Relaxed surfaces of Na2O6Zr6N3 (P-31m)

Miller indices refer to the conventional cell with roughly a = 5.6 Å, c = 8.2 Å. A slab's termination, or an adsorbate's site, needn't be the most stable one. Unless it was free, the lattice is the bulk crystal's, which may come from another functional.

A (0001) slab (6 N, 4 Na, 12 O and 12 Zr atoms), relaxed in RPBE:
34
Lattice="5.6229 0 0 -2.8114 4.8696 0 0 0 31.9109" pbc="T T F"
Na 2.811 1.623 7.719
O 1.908 0.044 9.252
O 4.631 1.63 9.252
O 1.896 3.195 9.252
Zr 0.884 1.601 10.401
Zr -1.867 3.304 10.401
Zr 0.983 4.835 10.401
N 0 0 11.713
N 2.811 1.623 11.723
N 0 3.246 11.725
Zr -0.899 1.587 13.032
Zr 1.887 3.297 13.032
Zr -0.987 4.855 13.032
O 3.693 0.005 14.21
O 0.969 1.668 14.21
O 3.772 3.196 14.21
Na 2.811 1.623 15.944
Na 0 3.246 15.966
O -0.96 1.674 17.701
O 1.842 3.201 17.701
O -0.882 4.864 17.701
Zr 3.799 0.015 18.879
Zr 0.925 1.573 18.879
Zr 3.711 3.282 18.879
N 0 0 20.198
N 2.811 1.623 20.186
N 0 3.246 20.188
Zr 1.828 0.035 21.51
Zr 4.679 1.566 21.51
Zr 1.928 3.269 21.51
O 0.916 1.674 22.659
O -1.82 3.239 22.659
O 0.904 4.826 22.659
Na 0 3.246 24.192

A (0001) slab with H added as an adsorbate (1 H, 18 N, 12 Na, 36 O and 36 Zr atoms), relaxed in RPBE with the first 54 atoms held:
103
Lattice="0 9.7391 0 -8.4343 4.8696 0 0 0 31.9109" pbc="T T F"
Na -2.811 1.623 6.469
Na -5.623 6.493 6.469
Na 0 6.493 6.469
O -0.992 1.63 8.002
O -3.727 3.195 8.002
O -6.527 4.913 8.002
O -0.904 4.913 8.002
O -3.803 6.5 8.002
O -6.539 8.065 8.002
O -0.916 8.065 8.002
O -3.715 9.783 8.002
O -6.615 11.369 8.002
Zr -1.867 3.304 9.151
Zr -4.639 4.835 9.151
Zr -7.551 6.47 9.151
Zr -1.928 6.47 9.151
Zr -4.679 8.173 9.151
Zr -7.451 9.704 9.151
Zr -1.828 9.704 9.151
Zr -4.739 11.34 9.151
Zr -7.49 13.043 9.151
N 0 0 10.463
N -2.811 1.623 10.473
N -5.623 3.246 10.475
N 0 3.246 10.475
N -2.811 4.87 10.463
N -5.623 6.493 10.473
N 0 6.493 10.473
N -2.811 8.116 10.475
N -5.623 9.739 10.463
Zr -0.899 1.587 11.782
Zr -3.736 3.297 11.782
Zr -6.61 4.855 11.782
Zr -0.987 4.855 11.782
Zr -3.711 6.457 11.782
Zr -6.548 8.167 11.782
Zr -0.925 8.167 11.782
Zr -3.799 9.724 11.782
Zr -6.522 11.326 11.782
O -1.851 3.196 12.96
O -4.741 4.875 12.96
O -7.465 6.538 12.96
O -1.842 6.538 12.96
O -4.663 8.066 12.96
O -7.552 9.744 12.96
O -1.929 9.744 12.96
O -4.654 11.408 12.96
O -7.474 12.935 12.96
Na -2.811 1.623 14.694
Na -5.623 3.246 14.716
Na 0 3.246 14.716
Na -5.623 6.493 14.694
Na 0 6.493 14.694
Na -2.811 8.116 14.716
O -0.976 1.691 16.429
O -3.787 3.181 16.442
O -6.482 4.869 16.429
O -0.861 4.869 16.442
O -3.787 6.559 16.442
O -0.976 8.049 16.429
O -6.565 8.108 16.499
O -3.739 9.738 16.499
O -6.564 11.371 16.499
Zr -7.536 6.424 17.608
Zr -4.683 8.109 17.627
Zr -7.504 9.74 17.627
Zr -1.796 9.74 17.608
Zr -4.681 11.368 17.627
Zr -7.537 13.053 17.608
Zr -1.904 3.295 17.663
Zr -4.629 4.87 17.663
Zr -1.902 6.443 17.663
N 0 0 18.908
N -5.622 6.556 18.948
N -8.38 8.148 18.947
N -2.866 8.147 18.947
N -8.38 11.331 18.948
N -2.866 11.331 18.948
N -5.622 12.923 18.947
N -2.811 4.87 18.98
N -5.623 9.739 18.981
Zr -0.92 1.593 20.155
Zr -6.595 4.87 20.155
Zr -0.92 8.146 20.155
Zr -3.711 3.311 20.303
Zr -1.012 4.87 20.303
Zr -3.712 6.428 20.303
Zr -6.572 8.095 20.364
Zr -3.725 9.739 20.364
Zr -6.572 11.383 20.364
O -4.692 8.127 21.333
O -7.485 9.739 21.333
O -4.692 11.351 21.333
O -1.832 3.175 21.42
O -4.769 4.869 21.42
O -7.506 6.478 21.426
O -1.833 6.565 21.42
O -1.858 9.739 21.426
O -7.505 13 21.426
Na -0.963 1.689 23.188
Na -6.49 4.859 23.188
Na -0.982 8.061 23.188
H 0 0 24.329

A (0001) slab (18 N, 12 Na, 36 O and 36 Zr atoms), relaxed in RPBE with the first 54 atoms held:
102
Lattice="0 9.7391 0 -8.4343 4.8696 0 0 0 31.9109" pbc="T T F"
Na -2.811 1.623 6.469
Na -5.623 6.493 6.469
Na 0 6.493 6.469
O -0.992 1.63 8.002
O -3.727 3.195 8.002
O -6.527 4.913 8.002
O -0.904 4.913 8.002
O -3.803 6.5 8.002
O -6.539 8.065 8.002
O -0.916 8.065 8.002
O -3.715 9.783 8.002
O -6.615 11.369 8.002
Zr -1.867 3.304 9.151
Zr -4.639 4.835 9.151
Zr -7.551 6.47 9.151
Zr -1.928 6.47 9.151
Zr -4.679 8.173 9.151
Zr -7.451 9.704 9.151
Zr -1.828 9.704 9.151
Zr -4.739 11.34 9.151
Zr -7.49 13.043 9.151
N 0 0 10.463
N -2.811 1.623 10.473
N -5.623 3.246 10.475
N 0 3.246 10.475
N -2.811 4.87 10.463
N -5.623 6.493 10.473
N 0 6.493 10.473
N -2.811 8.116 10.475
N -5.623 9.739 10.463
Zr -0.899 1.587 11.782
Zr -3.736 3.297 11.782
Zr -6.61 4.855 11.782
Zr -0.987 4.855 11.782
Zr -3.711 6.457 11.782
Zr -6.548 8.167 11.782
Zr -0.925 8.167 11.782
Zr -3.799 9.724 11.782
Zr -6.522 11.326 11.782
O -1.851 3.196 12.96
O -4.741 4.875 12.96
O -7.465 6.538 12.96
O -1.842 6.538 12.96
O -4.663 8.066 12.96
O -7.552 9.744 12.96
O -1.929 9.744 12.96
O -4.654 11.408 12.96
O -7.474 12.935 12.96
Na -2.811 1.623 14.694
Na -5.623 3.246 14.716
Na 0 3.246 14.716
Na -5.623 6.493 14.694
Na 0 6.493 14.694
Na -2.811 8.116 14.716
O -0.974 1.688 16.429
O -3.789 3.177 16.436
O -6.486 4.869 16.429
O -0.857 4.869 16.436
O -3.789 6.562 16.436
O -0.975 8.052 16.429
O -6.564 8.11 16.503
O -3.742 9.738 16.503
O -6.563 11.368 16.503
Zr -7.536 6.424 17.611
Zr -4.681 8.106 17.626
Zr -7.508 9.74 17.626
Zr -1.795 9.74 17.611
Zr -4.679 11.371 17.626
Zr -7.538 13.054 17.611
Zr -1.903 3.295 17.66
Zr -4.63 4.87 17.66
Zr -1.902 6.444 17.66
N 0 0 18.909
N -5.623 6.557 18.945
N -8.379 8.148 18.945
N -2.867 8.148 18.945
N -8.379 11.33 18.945
N -2.867 11.33 18.945
N -5.623 12.921 18.945
N -2.811 4.87 18.973
N -5.623 9.739 18.977
Zr -0.916 1.586 20.163
Zr -6.602 4.87 20.163
Zr -0.916 8.152 20.163
Zr -3.71 3.311 20.295
Zr -1.012 4.87 20.295
Zr -3.711 6.427 20.295
Zr -6.576 8.089 20.372
Zr -3.717 9.739 20.372
Zr -6.576 11.389 20.372
O -4.693 8.128 21.327
O -7.483 9.739 21.327
O -4.693 11.35 21.327
O -1.836 3.182 21.411
O -4.76 4.869 21.411
O -7.507 6.477 21.438
O -1.838 6.558 21.411
O -1.855 9.739 21.438
O -7.506 13.002 21.438
Na -1.039 1.829 23.226
Na -6.33 4.855 23.226
Na -1.064 7.924 23.226
